Relaxed structures from a DFT study of an ordered monolayer of the thiol C4H10S (R-SH → RS* + H*, R = butyl, H* on a surface anion) on bare Cu2O(111)

They can include metastable forms, forms that only their symmetry keeps from distorting, and reference structures, such as a clean host or a free molecule. Many lattices were held, and may come from another functional. Learned potentials proposed many of the starting structures, and made any amorphous part.

A slab (12 C, 32 Cu, 30 H, 16 O and 3 S atoms), relaxed in rev-vdW-DF2 with the first 24 atoms held:
93
Lattice="0 10.3618 0 -5.9824 0 0 0 0 36" pbc="T T F"
O -2.482 1.739 1
O -5.474 6.92 1
Cu -1.04 2.603 1.627
Cu -4.031 7.784 1.627
Cu -2.604 0.077 1.687
Cu -3.858 2.662 1.716
Cu -5.595 5.258 1.687
Cu -0.867 7.843 1.716
O -5.477 3.472 2.111
O -2.486 8.653 2.111
Cu -2.011 4.684 2.224
Cu -5.002 9.865 2.224
O -0.15 0.395 3.472
O -3.141 5.576 3.472
Cu -5.933 3.676 3.914
Cu -2.941 8.857 3.914
Cu -4.649 1.229 4.211
Cu -1.657 1.218 4.158
Cu -4.649 6.399 4.158
Cu -1.658 6.41 4.211
Cu -3.211 3.872 4.253
Cu -0.219 9.053 4.253
O -3.14 2.11 4.836
O -0.149 7.291 4.836
O -0.266 3.84 5.759
O -3.199 9.03 5.768
Cu -4.719 4.697 6.415
Cu -1.781 4.702 6.441
Cu -0.23 2.115 6.51
Cu -3.239 7.293 6.451
Cu -4.679 9.87 6.546
Cu -1.701 9.912 6.457
Cu -3.201 2.056 6.703
Cu -0.196 7.315 6.694
O -0.208 0.364 7.225
O -3.26 5.581 7.186
O -3.257 2.057 8.577
O -0.238 7.332 8.567
Cu -4.749 3.196 8.717
Cu -1.686 3.172 8.689
H -0.243 6.372 8.83
Cu -4.468 8.043 8.793
Cu -3.086 0.207 8.879
H -1.955 8.365 8.887
Cu -0.34 0.901 9.02
O -0.196 4.401 9.085
Cu -3.152 5.363 9.062
O -2.755 8.755 9.329
H -0.305 4.441 10.063
Cu -3.243 7.276 10.925
S -0.368 1.754 10.999
Cu -5.046 0.02 11.113
S -2.578 5.206 11.134
H -2.72 1.474 11.496
H -4.915 4.769 11.66
H -1.816 10.361 11.923
C -1.801 1.098 11.983
H -3.888 3.358 11.984
H -0.741 8.107 12.034
C -3.961 4.451 12.109
S -4.345 8.675 12.22
H -5.765 6.762 12.67
C -5.92 7.85 12.746
C -1.684 1.589 13.42
H -1.636 2.694 13.422
C -3.916 4.851 13.578
H -3.898 5.953 13.655
H -0.722 1.24 13.843
H -0.064 4.611 13.84
H -3.795 1.467 13.881
H -2.973 4.498 14.037
H -2.395 7.753 14.023
C -0.299 8.246 14.174
H -0.458 9.34 14.223
H -2.893 0.014 14.284
C -2.837 1.116 14.308
H -5.109 3.195 14.311
C -5.117 4.298 14.353
H -1.383 6.424 14.594
C -1.543 7.514 14.683
H -5.42 8.034 14.835
C -2.686 1.608 15.747
H -2.628 2.708 15.789
C -5.146 4.763 15.808
H -5.186 5.862 15.872
C -1.894 7.867 16.127
H -1.763 1.213 16.204
H -2.096 8.945 16.236
H -0.041 4.363 16.342
H -3.534 1.292 16.376
H -4.246 4.431 16.351
H -2.791 7.324 16.466
H -1.069 7.612 16.814

A slab (12 C, 32 Cu, 30 H, 16 O and 3 S atoms), relaxed in rev-vdW-DF2 with the first 24 atoms held:
93
Lattice="0 10.3618 0 -5.9824 0 0 0 0 36" pbc="T T F"
O -2.482 1.739 1
O -5.474 6.92 1
Cu -1.04 2.603 1.627
Cu -4.031 7.784 1.627
Cu -2.604 0.077 1.687
Cu -3.858 2.662 1.716
Cu -5.595 5.258 1.687
Cu -0.867 7.843 1.716
O -5.477 3.472 2.111
O -2.486 8.653 2.111
Cu -2.011 4.684 2.224
Cu -5.002 9.865 2.224
O -0.15 0.395 3.472
O -3.141 5.576 3.472
Cu -5.933 3.676 3.914
Cu -2.941 8.857 3.914
Cu -4.649 1.229 4.211
Cu -1.657 1.218 4.158
Cu -4.649 6.399 4.158
Cu -1.658 6.41 4.211
Cu -3.211 3.872 4.253
Cu -0.219 9.053 4.253
O -3.14 2.11 4.836
O -0.149 7.291 4.836
O -0.282 3.848 5.748
O -3.206 9.052 5.76
Cu -4.713 4.711 6.353
Cu -1.809 4.707 6.41
Cu -3.254 7.324 6.449
Cu -1.709 9.934 6.442
Cu -0.239 2.12 6.492
Cu -4.68 9.89 6.539
Cu -3.178 2.074 6.711
Cu -0.226 7.358 6.705
O -0.213 0.374 7.204
O -3.277 5.608 7.152
H -0.167 4.978 8.182
O -3.246 2.067 8.587
O -0.301 7.588 8.575
Cu -4.751 3.17 8.7
Cu -1.684 3.186 8.798
Cu -4.489 8.22 8.795
Cu -3.084 0.227 8.881
H -1.932 8.433 8.915
Cu -0.367 0.908 8.998
O -0.173 4.4 8.983
Cu -3.174 5.344 9.021
H -0.385 6.749 9.083
O -2.744 8.797 9.365
Cu -3.331 7.195 10.875
S -0.446 1.764 10.974
S -2.655 5.123 11.096
Cu -5.162 10.354 11.071
H -2.811 1.479 11.414
H -5.038 4.709 11.488
H -1.92 10.354 11.829
C -1.903 1.09 11.911
H -4.029 3.308 11.884
H -0.893 8.09 11.924
C -4.109 4.402 11.994
S -4.487 8.602 12.114
H -5.947 6.707 12.523
C -0.094 7.795 12.626
C -1.817 1.551 13.36
H -1.779 2.656 13.385
C -4.112 4.802 13.465
H -4.107 5.904 13.546
H -0.263 4.553 13.691
H -0.861 1.2 13.794
H -3.935 1.401 13.78
H -3.177 4.459 13.949
H -2.545 7.712 13.911
H -5.308 3.13 14.146
C -0.44 8.173 14.063
H -0.578 9.269 14.131
C -2.981 1.052 14.218
C -5.322 4.233 14.211
H -3.025 10.311 14.177
H -1.553 6.366 14.478
C -1.695 7.458 14.569
H -5.561 7.934 14.715
C -2.858 1.525 15.666
H -2.824 2.625 15.723
C -5.369 4.665 15.676
H -5.416 5.763 15.764
C -2.04 7.814 16.015
H -1.933 1.142 16.129
H -2.221 8.896 16.126
H -0.266 4.249 16.193
H -4.471 4.328 16.219
H -3.707 1.183 16.28
H -2.948 7.288 16.351
H -1.221 7.541 16.702

A slab (12 C, 32 Cu, 30 H, 16 O and 3 S atoms), relaxed in rev-vdW-DF2 with the first 24 atoms held:
93
Lattice="0 10.3618 0 -5.9824 0 0 0 0 36" pbc="T T F"
O -2.482 1.739 1
O -5.474 6.92 1
Cu -1.04 2.603 1.627
Cu -4.031 7.784 1.627
Cu -2.604 0.077 1.687
Cu -3.858 2.662 1.716
Cu -5.595 5.258 1.687
Cu -0.867 7.843 1.716
O -5.477 3.472 2.111
O -2.486 8.653 2.111
Cu -2.011 4.684 2.224
Cu -5.002 9.865 2.224
O -0.15 0.395 3.472
O -3.141 5.576 3.472
Cu -5.933 3.676 3.914
Cu -2.941 8.857 3.914
Cu -4.649 1.229 4.211
Cu -1.657 1.218 4.158
Cu -4.649 6.399 4.158
Cu -1.658 6.41 4.211
Cu -3.211 3.872 4.253
Cu -0.219 9.053 4.253
O -3.14 2.11 4.836
O -0.149 7.291 4.836
O -0.238 3.804 5.767
O -3.233 9.056 5.761
Cu -4.732 4.716 6.43
Cu -0.259 2.081 6.477
Cu -1.715 4.681 6.498
Cu -3.227 7.328 6.481
Cu -4.745 9.894 6.455
Cu -1.703 9.879 6.46
Cu -3.223 2.115 6.701
Cu -0.257 7.246 6.696
O -3.228 5.568 7.126
O -0.229 0.382 7.233
O -3.32 2.147 8.581
O -0.368 7.227 8.567
Cu -1.932 8.279 8.74
Cu -0.153 5.38 8.784
Cu -4.833 8.301 8.797
H -3.375 1.203 8.876
Cu -1.588 2.841 8.896
H -5.16 3.12 8.89
Cu -3.255 5.803 8.978
Cu -0.47 0.184 9.091
O -3.389 9.441 9.19
O -5.889 3.592 9.373
H -3.325 9.646 10.15
Cu -4.456 4.005 11.105
S -3.493 6.012 11.08
S -0.945 0.144 11.181
H -5.857 8.288 11.187
Cu -5.176 1.346 11.417
H -1.086 6.144 11.407
H -1.681 4.477 11.655
H -1.533 8.308 11.84
C -1.884 5.539 11.869
C -0.558 8.823 11.868
S -3.518 2.374 12.3
H -4.026 8.179 12.707
H -4.097 9.921 13.015
C -5.982 8.855 13.291
C -1.964 5.78 13.37
C -4.456 8.941 13.383
H -5.791 5.702 13.587
H -2.128 6.854 13.566
H -2.855 5.26 13.771
H -0.311 7.921 13.788
H -0.471 9.677 13.862
H -1.355 1.663 14.04
H -0.643 4.196 13.97
C -4.142 2.392 14.058
C -0.706 5.293 14.093
H -4.656 1.432 14.224
H -4.885 3.193 14.16
C -3.964 8.693 14.81
H -2.348 0.521 14.942
H -2.865 8.741 14.877
C -1.902 1.529 14.991
H -2.596 3.577 15.001
C -3.023 2.564 15.081
H -4.273 7.694 15.163
H -4.374 9.435 15.516
C -0.683 5.66 15.577
H -0.721 6.753 15.717
H -0.146 0.847 16.107
H -3.492 2.505 16.084
H -1.548 5.233 16.111
H -5.752 5.292 16.071
C -0.941 1.607 16.177
H -0.454 2.595 16.235
H -1.474 1.444 17.128

A slab (32 Cu and 16 O atoms), relaxed in rev-vdW-DF2 with the first 24 atoms held:
48
Lattice="0 10.3618 0 -5.9824 0 0 0 0 36" pbc="T T F"
O -2.482 1.739 1
O -5.474 6.92 1
Cu -1.04 2.603 1.627
Cu -4.031 7.784 1.627
Cu -2.604 0.077 1.687
Cu -3.858 2.662 1.716
Cu -5.595 5.258 1.687
Cu -0.867 7.843 1.716
O -5.477 3.472 2.111
O -2.486 8.653 2.111
Cu -2.011 4.684 2.224
Cu -5.002 9.865 2.224
O -0.15 0.395 3.472
O -3.141 5.576 3.472
Cu -5.933 3.676 3.914
Cu -2.941 8.857 3.914
Cu -4.649 1.229 4.211
Cu -1.657 1.218 4.158
Cu -4.649 6.399 4.158
Cu -1.658 6.41 4.211
Cu -3.211 3.872 4.253
Cu -0.219 9.053 4.253
O -3.14 2.11 4.836
O -0.149 7.291 4.836
O -0.27 4.047 5.733
O -3.238 8.854 5.781
Cu -0.161 2.245 6.177
Cu -4.697 9.842 6.384
Cu -1.743 9.796 6.351
Cu -4.72 4.779 6.549
Cu -1.807 4.758 6.555
Cu -3.226 7.151 6.602
Cu -3.515 2.177 6.7
Cu -0.149 7.24 6.7
O -0.257 0.467 6.872
O -3.264 5.495 7.425
Cu -1.456 1.447 8.098
O -4.04 2.179 8.549
O -0.107 7.214 8.573
Cu -5.902 10.066 8.725
Cu -1.608 8.257 8.936
Cu -3.541 0.413 8.992
Cu -0.588 5.487 9.04
Cu -4.518 8.132 8.991
Cu -5.659 2.943 9.081
Cu -2.572 3.164 9.165
O -3.084 9.103 9.579
O -1.052 3.901 9.809

A slab (4 C, 16 Cu, 10 H, 8 O and 1 S atoms), relaxed in rev-vdW-DF2 with the first 12 atoms held:
39
Lattice="2.9912 -5.1809 0 2.9912 5.1809 0 0 0 36" pbc="T T F"
O 3.5 1.739 1
Cu 1.951 -2.578 1.627
Cu 3.378 0.077 1.687
Cu 2.124 2.662 1.716
O 3.496 -1.709 2.111
Cu 0.98 -0.497 2.224
O 2.842 -4.786 3.472
Cu 3.041 -1.505 3.914
Cu 1.334 1.229 4.211
Cu 4.325 1.218 4.158
Cu 2.772 3.872 4.253
O 2.842 2.11 4.836
O 2.751 -1.316 5.768
Cu 2.734 -3.028 6.516
Cu 1.243 -0.468 6.454
Cu 4.261 -0.467 6.468
Cu 2.679 2.029 6.689
O 2.76 -4.772 7.179
O 2.456 2.042 8.533
Cu 3.962 3.172 8.756
Cu 3.941 -2.131 8.895
Cu 5.684 0.341 9.061
O 2.469 -1.112 9.502
Cu 3.403 0.976 9.81
H 2.375 -1.246 10.469
S 4.957 0.121 11.092
H 2.704 -2.801 11.631
H 1.763 0.981 11.857
C 2.669 -3.746 12.191
C 1.064 1.073 12.714
H 0.762 -1.057 12.948
H 4.942 1.553 13.021
H 3.236 -0.619 13.31
H 1.435 1.927 13.315
C 1.106 -0.202 13.56
C 2.5 -0.49 14.121
H 0.378 -0.109 14.388
H 2.508 -1.405 14.734
H 2.85 0.341 14.757

A slab (4 C, 16 Cu, 10 H, 8 O and 1 S atoms), relaxed in rev-vdW-DF2 with the first 12 atoms held:
39
Lattice="2.9912 -5.1809 0 2.9912 5.1809 0 0 0 36" pbc="T T F"
O 3.5 1.739 1
Cu 1.951 -2.578 1.627
Cu 3.378 0.077 1.687
Cu 2.124 2.662 1.716
O 3.496 -1.709 2.111
Cu 0.98 -0.497 2.224
O 2.842 -4.786 3.472
Cu 3.041 -1.505 3.914
Cu 1.334 1.229 4.211
Cu 4.325 1.218 4.158
Cu 2.772 3.872 4.253
O 2.842 2.11 4.836
O 2.748 -1.367 5.77
Cu 2.783 -3.091 6.471
Cu 1.266 -0.492 6.483
Cu 4.251 -0.532 6.512
Cu 2.892 2.016 6.693
O 5.748 0.37 7.178
O 2.926 1.836 8.537
Cu 4.215 -2.585 8.819
Cu 2.822 0.014 8.884
Cu 5.647 0.224 9.048
O 2.711 -1.741 9.641
Cu 3.528 3.201 9.804
H 2.995 -1.624 10.574
S 5.696 -0.422 11.115
H 1.64 1.073 11.148
C 1.017 0.609 11.932
H 2.36 -1.022 12.401
H 3.467 -3.759 12.45
H 3.566 1.174 12.688
C 1.887 -0.161 12.915
C 2.982 0.727 13.515
H 1.262 -0.597 13.716
H 4.412 -0.865 13.907
H 2.513 1.571 14.054
C 3.914 -0.043 14.449
H 4.7 0.609 14.864
H 3.359 -0.481 15.295

A slab (4 C, 16 Cu, 10 H, 8 O and 1 S atoms), relaxed in rev-vdW-DF2 with the first 12 atoms held:
39
Lattice="2.9912 -5.1809 0 2.9912 5.1809 0 0 0 36" pbc="T T F"
O 3.5 1.739 1
Cu 1.951 -2.578 1.627
Cu 3.378 0.077 1.687
Cu 2.124 2.662 1.716
O 3.496 -1.709 2.111
Cu 0.98 -0.497 2.224
O 2.842 -4.786 3.472
Cu 3.041 -1.505 3.914
Cu 1.334 1.229 4.211
Cu 4.325 1.218 4.158
Cu 2.772 3.872 4.253
O 2.842 2.11 4.836
O 2.736 -1.346 5.752
Cu 2.777 -3.104 6.386
Cu 1.241 -0.448 6.422
Cu 4.245 -0.507 6.487
Cu 2.895 2.097 6.718
O 5.733 0.387 7.177
H 1.835 -2.08 8.495
O 2.94 1.994 8.607
Cu 4.158 -2.491 8.683
Cu 2.702 0.154 8.745
Cu 2.896 -4.831 9.065
O 2.513 -1.681 9.094
Cu 3.129 3.245 10.056
S 0.136 -0.108 11.183
H 3.681 0.146 11.15
C 4.441 0.104 11.949
H 1.76 -2.952 12.189
H 4.24 -0.794 12.556
H 2.329 1.839 12.563
C 4.425 1.366 12.802
C 3.041 1.657 13.391
H 5.168 1.265 13.616
H 3.435 3.756 13.828
H 2.665 0.76 13.918
C 3.06 2.854 14.341
H 2.054 3.077 14.733
H 3.72 2.663 15.204

A slab (16 Cu and 8 O atoms), relaxed in rev-vdW-DF2 with the first 12 atoms held:
24
Lattice="2.9912 -5.1809 0 2.9912 5.1809 0 0 0 36" pbc="T T F"
O 3.5 1.739 1
Cu 1.951 -2.578 1.627
Cu 3.378 0.077 1.687
Cu 2.124 2.662 1.716
O 3.496 -1.709 2.111
Cu 0.98 -0.497 2.224
O 2.842 -4.786 3.472
Cu 3.041 -1.505 3.914
Cu 1.334 1.229 4.211
Cu 4.325 1.218 4.158
Cu 2.772 3.872 4.253
O 2.842 2.11 4.836
O 2.759 -1.381 5.767
Cu 4.278 -0.483 6.4
Cu 2.762 -3.093 6.509
Cu 1.261 -0.52 6.461
Cu 2.762 1.885 6.689
O 5.771 0.36 7.189
O 2.688 1.549 8.537
Cu 5.426 -0.741 8.703
Cu 2.791 -0.247 9.039
Cu 4.18 2.54 9.045
Cu 4.152 -2.738 9.104
O 2.686 -1.91 9.779
